Relaxed surfaces of LaPt6B2 (P6/mmm)

Miller indices refer to the conventional cell with roughly a = 5.7 Å, c = 5.6 Å. A slab's termination, or an adsorbate's site, needn't be the most stable one. Unless it was free, the lattice is the bulk crystal's, which may come from another functional.

A (0001) slab (8 B, 4 La and 24 Pt atoms), relaxed in RPBE:
36
Lattice="5.7036 0 0 0 9.8789 0 0 0 26.8225" pbc="T T F"
La 0 0 8.168
Pt 2.852 0 9.144
Pt 1.429 2.455 9.149
Pt 4.275 2.455 9.149
Pt 1.429 7.424 9.149
Pt 4.275 7.424 9.149
Pt 0 4.939 9.191
B 0 3.29 10.54
B 0 6.589 10.54
B 2.852 1.652 10.571
B 2.852 8.227 10.571
Pt 2.852 0 12.021
Pt 1.423 2.472 12.013
Pt 4.281 2.472 12.013
Pt 0 4.939 12.011
Pt 1.423 7.406 12.013
Pt 4.281 7.406 12.013
La 2.852 4.939 13.371
La 0 0 13.451
Pt 2.852 0 14.811
Pt 1.429 2.467 14.809
Pt 4.275 2.467 14.809
Pt 0 4.939 14.801
Pt 1.429 7.412 14.809
Pt 4.275 7.412 14.809
B 2.852 1.649 16.282
B 0 3.288 16.251
B 0 6.591 16.251
B 2.852 8.229 16.282
Pt 2.852 0 17.631
Pt 1.423 2.484 17.673
Pt 4.281 2.484 17.673
Pt 0 4.939 17.678
Pt 1.423 7.395 17.673
Pt 4.281 7.395 17.673
La 2.852 4.939 18.655

A (0001) slab with O added as an adsorbate (16 B, 8 La, 1 O and 48 Pt atoms), relaxed in RPBE with the first 38 atoms held:
73
Lattice="5.7036 9.8789 0 -5.7036 9.8789 0 0 0 26.8225" pbc="T T F"
La 0 0 6.918
La 0 9.879 6.918
Pt 0 4.939 7.941
Pt -4.275 7.424 7.899
Pt -1.429 7.424 7.899
Pt 1.429 7.424 7.899
Pt 4.275 7.424 7.899
Pt -2.852 9.879 7.894
Pt 2.852 9.879 7.894
Pt -4.275 12.334 7.899
Pt -1.429 12.334 7.899
Pt 1.429 12.334 7.899
Pt 4.275 12.334 7.899
Pt 0 14.818 7.941
B 0 3.29 9.29
B 0 6.589 9.29
B -2.852 8.227 9.321
B 2.852 8.227 9.321
B -2.852 11.531 9.321
B 2.852 11.531 9.321
B 0 13.169 9.29
B 0 16.468 9.29
Pt -1.423 2.472 10.763
Pt 1.423 2.472 10.763
Pt 0 4.939 10.761
Pt -1.423 7.406 10.763
Pt 1.423 7.406 10.763
Pt -2.852 9.879 10.771
Pt 2.852 9.879 10.771
Pt -1.423 12.351 10.763
Pt 1.423 12.351 10.763
Pt 0 14.818 10.761
Pt -1.423 17.285 10.763
Pt 1.423 17.285 10.763
La -2.852 4.939 12.121
La 2.852 4.939 12.121
La 0 0 12.201
La 0 9.879 12.201
Pt -0.007 4.965 13.543
Pt -2.852 9.869 13.505
Pt 0.007 14.843 13.543
Pt -1.44 2.497 13.551
Pt 1.395 2.466 13.552
Pt -4.279 7.42 13.552
Pt -1.425 7.421 13.552
Pt 1.438 7.428 13.552
Pt 4.266 7.428 13.552
Pt 2.852 9.906 13.559
Pt -1.395 12.345 13.552
Pt 1.441 12.375 13.552
B -2.852 11.513 14.905
B -0.031 3.34 14.991
B 0.014 6.64 14.996
B -2.851 8.229 15.001
B 2.852 8.287 15.023
B 2.852 11.578 15.031
B 0.032 13.219 14.991
B -0.013 16.519 14.996
Pt 1.491 2.63 16.299
Pt -2.851 9.902 16.28
Pt -1.49 12.509 16.299
Pt -1.426 2.541 16.422
Pt 0.003 5.023 16.41
Pt -4.286 7.449 16.416
Pt -1.416 7.449 16.416
Pt 1.413 7.491 16.404
Pt 4.292 7.491 16.404
Pt 2.852 9.951 16.381
Pt 1.427 12.42 16.422
Pt -0.002 14.902 16.41
La -2.851 5 17.38
La 2.852 5.073 17.74
O -2.852 12.802 18.027

A (0001) slab with O added as an adsorbate (16 B, 8 La, 1 O and 48 Pt atoms), relaxed in RPBE with the first 38 atoms held:
73
Lattice="5.7036 9.8789 0 -5.7036 9.8789 0 0 0 26.8225" pbc="T T F"
La 0 0 6.918
La 0 9.879 6.918
Pt 0 4.939 7.941
Pt -4.275 7.424 7.899
Pt -1.429 7.424 7.899
Pt 1.429 7.424 7.899
Pt 4.275 7.424 7.899
Pt -2.852 9.879 7.894
Pt 2.852 9.879 7.894
Pt -4.275 12.334 7.899
Pt -1.429 12.334 7.899
Pt 1.429 12.334 7.899
Pt 4.275 12.334 7.899
Pt 0 14.818 7.941
B 0 3.29 9.29
B 0 6.589 9.29
B -2.852 8.227 9.321
B 2.852 8.227 9.321
B -2.852 11.531 9.321
B 2.852 11.531 9.321
B 0 13.169 9.29
B 0 16.468 9.29
Pt -1.423 2.472 10.763
Pt 1.423 2.472 10.763
Pt 0 4.939 10.761
Pt -1.423 7.406 10.763
Pt 1.423 7.406 10.763
Pt -2.852 9.879 10.771
Pt 2.852 9.879 10.771
Pt -1.423 12.351 10.763
Pt 1.423 12.351 10.763
Pt 0 14.818 10.761
Pt -1.423 17.285 10.763
Pt 1.423 17.285 10.763
La -2.852 4.939 12.121
La 2.852 4.939 12.121
La 0 0 12.201
La 0 9.879 12.201
Pt -1.422 2.472 13.53
Pt 1.431 2.479 13.55
Pt 0.004 4.957 13.543
Pt -4.263 7.422 13.546
Pt 4.28 7.416 13.549
Pt 2.86 9.874 13.53
Pt -1.436 12.361 13.538
Pt -0.003 14.83 13.527
Pt -1.429 7.418 13.551
Pt 1.43 7.418 13.554
Pt -2.85 9.889 13.556
Pt 1.413 12.333 13.579
B 0.046 3.333 14.983
B 0.002 6.61 14.999
B 2.861 8.225 15.007
B -2.844 8.257 15.026
B -2.862 11.548 15.015
B 2.869 11.525 14.969
B 0.001 13.192 14.971
B 0.015 16.522 14.985
Pt -1.365 2.526 16.321
Pt 2.889 9.886 16.316
Pt 1.525 12.504 16.331
Pt 1.435 2.504 16.429
Pt 0.011 4.977 16.423
Pt -4.272 7.442 16.403
Pt 1.432 7.429 16.415
Pt -1.392 7.464 16.393
Pt -2.841 9.919 16.374
Pt -1.427 12.398 16.372
Pt 0.007 14.889 16.358
Pt -1.406 17.312 16.418
La 2.855 4.975 17.37
La -2.833 4.987 17.814
O 2.018 13.006 18.271

A (0001) slab with O added as an adsorbate (16 B, 8 La, 1 O and 48 Pt atoms), relaxed in RPBE with the first 38 atoms held:
73
Lattice="5.7036 9.8789 0 -5.7036 9.8789 0 0 0 26.8225" pbc="T T F"
La 0 0 6.918
La 0 9.879 6.918
Pt 0 4.939 7.941
Pt -4.275 7.424 7.899
Pt -1.429 7.424 7.899
Pt 1.429 7.424 7.899
Pt 4.275 7.424 7.899
Pt -2.852 9.879 7.894
Pt 2.852 9.879 7.894
Pt -4.275 12.334 7.899
Pt -1.429 12.334 7.899
Pt 1.429 12.334 7.899
Pt 4.275 12.334 7.899
Pt 0 14.818 7.941
B 0 3.29 9.29
B 0 6.589 9.29
B -2.852 8.227 9.321
B 2.852 8.227 9.321
B -2.852 11.531 9.321
B 2.852 11.531 9.321
B 0 13.169 9.29
B 0 16.468 9.29
Pt -1.423 2.472 10.763
Pt 1.423 2.472 10.763
Pt 0 4.939 10.761
Pt -1.423 7.406 10.763
Pt 1.423 7.406 10.763
Pt -2.852 9.879 10.771
Pt 2.852 9.879 10.771
Pt -1.423 12.351 10.763
Pt 1.423 12.351 10.763
Pt 0 14.818 10.761
Pt -1.423 17.285 10.763
Pt 1.423 17.285 10.763
La -2.852 4.939 12.121
La 2.852 4.939 12.121
La 0 0 12.201
La 0 9.879 12.201
Pt 0 4.939 13.499
Pt -1.457 7.428 13.506
Pt 1.457 7.428 13.506
Pt -4.246 12.329 13.506
Pt 4.246 12.329 13.506
Pt -2.852 9.878 13.564
Pt 2.852 9.878 13.564
Pt -1.406 12.353 13.578
Pt 1.406 12.353 13.578
Pt 0 14.818 13.594
Pt -1.406 17.283 13.577
Pt 1.406 17.283 13.577
B 0 3.22 14.864
B 0 6.658 14.864
B -2.93 8.242 15.03
B 2.93 8.242 15.03
B -2.774 11.515 15.03
B 2.774 11.515 15.03
B 0 13.208 15.089
B 0 16.427 15.089
Pt 0 4.939 16.181
Pt -1.425 7.441 16.317
Pt 1.425 7.441 16.317
Pt -4.278 12.316 16.317
Pt 4.278 12.316 16.317
Pt -2.852 9.878 16.389
Pt 2.852 9.878 16.389
Pt -1.448 12.417 16.462
Pt 1.448 12.417 16.462
Pt 0 14.818 16.53
Pt -1.448 17.218 16.462
Pt 1.448 17.218 16.462
La -2.404 4.939 17.737
La 2.404 4.939 17.737
O 0 4.938 18.304

A (0001) slab (16 B, 8 La and 48 Pt atoms), relaxed in RPBE with the first 38 atoms held:
72
Lattice="5.7036 9.8789 0 -5.7036 9.8789 0 0 0 26.8225" pbc="T T F"
La 0 0 6.918
La 0 9.879 6.918
Pt 0 4.939 7.941
Pt -4.275 7.424 7.899
Pt -1.429 7.424 7.899
Pt 1.429 7.424 7.899
Pt 4.275 7.424 7.899
Pt -2.852 9.879 7.894
Pt 2.852 9.879 7.894
Pt -4.275 12.334 7.899
Pt -1.429 12.334 7.899
Pt 1.429 12.334 7.899
Pt 4.275 12.334 7.899
Pt 0 14.818 7.941
B 0 3.29 9.29
B 0 6.589 9.29
B -2.852 8.227 9.321
B 2.852 8.227 9.321
B -2.852 11.531 9.321
B 2.852 11.531 9.321
B 0 13.169 9.29
B 0 16.468 9.29
Pt -1.423 2.472 10.763
Pt 1.423 2.472 10.763
Pt 0 4.939 10.761
Pt -1.423 7.406 10.763
Pt 1.423 7.406 10.763
Pt -2.852 9.879 10.771
Pt 2.852 9.879 10.771
Pt -1.423 12.351 10.763
Pt 1.423 12.351 10.763
Pt 0 14.818 10.761
Pt -1.423 17.285 10.763
Pt 1.423 17.285 10.763
La -2.852 4.939 12.121
La 2.852 4.939 12.121
La 0 0 12.201
La 0 9.879 12.201
Pt -0.001 4.936 13.548
Pt 0.002 14.814 13.548
Pt -4.275 7.409 13.554
Pt -1.429 7.409 13.554
Pt 1.429 7.409 13.555
Pt 4.275 7.409 13.555
Pt -2.852 9.876 13.556
Pt 2.852 9.875 13.556
Pt -4.274 12.343 13.556
Pt -1.429 12.343 13.555
Pt 1.43 12.343 13.555
Pt 4.274 12.343 13.555
B 0 3.284 14.992
B 0 6.582 14.991
B -2.851 8.228 15.019
B 2.852 8.226 15.018
B -2.852 11.52 15.02
B 2.852 11.518 15.019
B 0.001 13.163 14.992
B 0.001 16.461 14.991
Pt -1.421 2.471 16.409
Pt 1.421 2.47 16.41
Pt 0.001 4.931 16.418
Pt -1.422 7.39 16.409
Pt 1.423 7.39 16.409
Pt -2.851 9.872 16.37
Pt 2.852 9.87 16.37
Pt -1.42 12.349 16.41
Pt 1.422 12.35 16.41
Pt 0 14.81 16.418
Pt -1.422 17.269 16.409
Pt 1.423 17.269 16.409
La -2.851 14.812 17.383
La 2.852 14.809 17.383

A (0001) slab with CO added as an adsorbate (16 B, 1 C, 8 La, 1 O and 48 Pt atoms), relaxed in RPBE with the first 38 atoms held:
74
Lattice="5.7036 9.8789 0 -5.7036 9.8789 0 0 0 26.8225" pbc="T T F"
La 0 0 6.918
La 0 9.879 6.918
Pt 0 4.939 7.941
Pt -4.275 7.424 7.899
Pt -1.429 7.424 7.899
Pt 1.429 7.424 7.899
Pt 4.275 7.424 7.899
Pt -2.852 9.879 7.894
Pt 2.852 9.879 7.894
Pt -4.275 12.334 7.899
Pt -1.429 12.334 7.899
Pt 1.429 12.334 7.899
Pt 4.275 12.334 7.899
Pt 0 14.818 7.941
B 0 3.29 9.29
B 0 6.589 9.29
B -2.852 8.227 9.321
B 2.852 8.227 9.321
B -2.852 11.531 9.321
B 2.852 11.531 9.321
B 0 13.169 9.29
B 0 16.468 9.29
Pt -1.423 2.472 10.763
Pt 1.423 2.472 10.763
Pt 0 4.939 10.761
Pt -1.423 7.406 10.763
Pt 1.423 7.406 10.763
Pt -2.852 9.879 10.771
Pt 2.852 9.879 10.771
Pt -1.423 12.351 10.763
Pt 1.423 12.351 10.763
Pt 0 14.818 10.761
Pt -1.423 17.285 10.763
Pt 1.423 17.285 10.763
La -2.852 4.939 12.121
La 2.852 4.939 12.121
La 0 0 12.201
La 0 9.879 12.201
Pt 1.423 2.485 13.542
Pt 0.001 4.94 13.547
Pt -1.421 7.394 13.541
Pt -1.421 12.365 13.542
Pt 0.001 14.82 13.547
Pt 1.423 17.274 13.541
Pt 1.433 7.415 13.556
Pt 4.273 7.415 13.556
Pt 2.852 9.88 13.563
Pt 1.433 12.344 13.556
Pt 4.273 12.344 13.556
Pt -2.85 9.879 13.715
B -0.02 3.301 14.99
B 0.022 6.58 14.99
B -2.851 8.161 14.985
B 2.853 8.234 15.027
B 2.853 11.526 15.027
B -2.851 11.599 14.985
B 0.023 13.181 14.99
B -0.019 16.46 14.99
Pt -1.424 2.481 16.422
Pt 1.422 2.515 16.383
Pt 0.001 4.941 16.43
Pt -1.419 7.367 16.383
Pt 1.426 7.402 16.422
Pt 2.853 9.881 16.383
Pt -1.419 12.395 16.383
Pt 1.427 12.36 16.422
Pt 0.002 14.821 16.43
Pt 1.422 17.248 16.383
Pt -1.424 17.281 16.422
Pt -2.846 9.881 16.496
La 2.853 4.966 17.407
La 2.853 14.796 17.408
C -2.835 9.872 18.366
O -2.833 9.872 19.527

A (0001) slab with CO added as an adsorbate (16 B, 1 C, 8 La, 1 O and 48 Pt atoms), relaxed in RPBE with the first 38 atoms held:
74
Lattice="5.7036 9.8789 0 -5.7036 9.8789 0 0 0 26.8225" pbc="T T F"
La 0 0 6.918
La 0 9.879 6.918
Pt 0 4.939 7.941
Pt -4.275 7.424 7.899
Pt -1.429 7.424 7.899
Pt 1.429 7.424 7.899
Pt 4.275 7.424 7.899
Pt -2.852 9.879 7.894
Pt 2.852 9.879 7.894
Pt -4.275 12.334 7.899
Pt -1.429 12.334 7.899
Pt 1.429 12.334 7.899
Pt 4.275 12.334 7.899
Pt 0 14.818 7.941
B 0 3.29 9.29
B 0 6.589 9.29
B -2.852 8.227 9.321
B 2.852 8.227 9.321
B -2.852 11.531 9.321
B 2.852 11.531 9.321
B 0 13.169 9.29
B 0 16.468 9.29
Pt -1.423 2.472 10.763
Pt 1.423 2.472 10.763
Pt 0 4.939 10.761
Pt -1.423 7.406 10.763
Pt 1.423 7.406 10.763
Pt -2.852 9.879 10.771
Pt 2.852 9.879 10.771
Pt -1.423 12.351 10.763
Pt 1.423 12.351 10.763
Pt 0 14.818 10.761
Pt -1.423 17.285 10.763
Pt 1.423 17.285 10.763
La -2.852 4.939 12.121
La 2.852 4.939 12.121
La 0 0 12.201
La 0 9.879 12.201
Pt 0.003 14.813 13.546
Pt 1.42 17.282 13.53
Pt -1.425 2.468 13.56
Pt 1.429 2.483 13.558
Pt 0.02 4.934 13.551
Pt -1.423 7.384 13.604
Pt 1.443 7.412 13.558
Pt 4.279 7.417 13.552
Pt -2.881 9.894 13.609
Pt 2.854 9.883 13.562
Pt 1.433 12.342 13.561
Pt -1.427 12.352 13.561
B -0.005 3.293 15.005
B 0.043 6.583 14.996
B -2.85 8.222 14.957
B 2.872 8.243 15.025
B 2.863 11.531 15.028
B -2.85 11.567 15.022
B 0.017 13.172 14.995
B -0.017 16.45 14.983
Pt 1.44 17.242 16.341
Pt -1.416 2.492 16.43
Pt 1.435 2.496 16.416
Pt -0.023 4.961 16.423
Pt 1.455 7.402 16.42
Pt -2.672 9.861 16.408
Pt 2.88 9.888 16.383
Pt -1.408 12.389 16.419
Pt 1.44 12.37 16.426
Pt 0.002 14.816 16.432
Pt -1.413 17.273 16.417
Pt -1.381 7.479 16.467
La 2.853 4.95 17.417
La 2.845 14.793 17.42
C -1.746 8.958 17.962
O -1.407 9.106 19.084
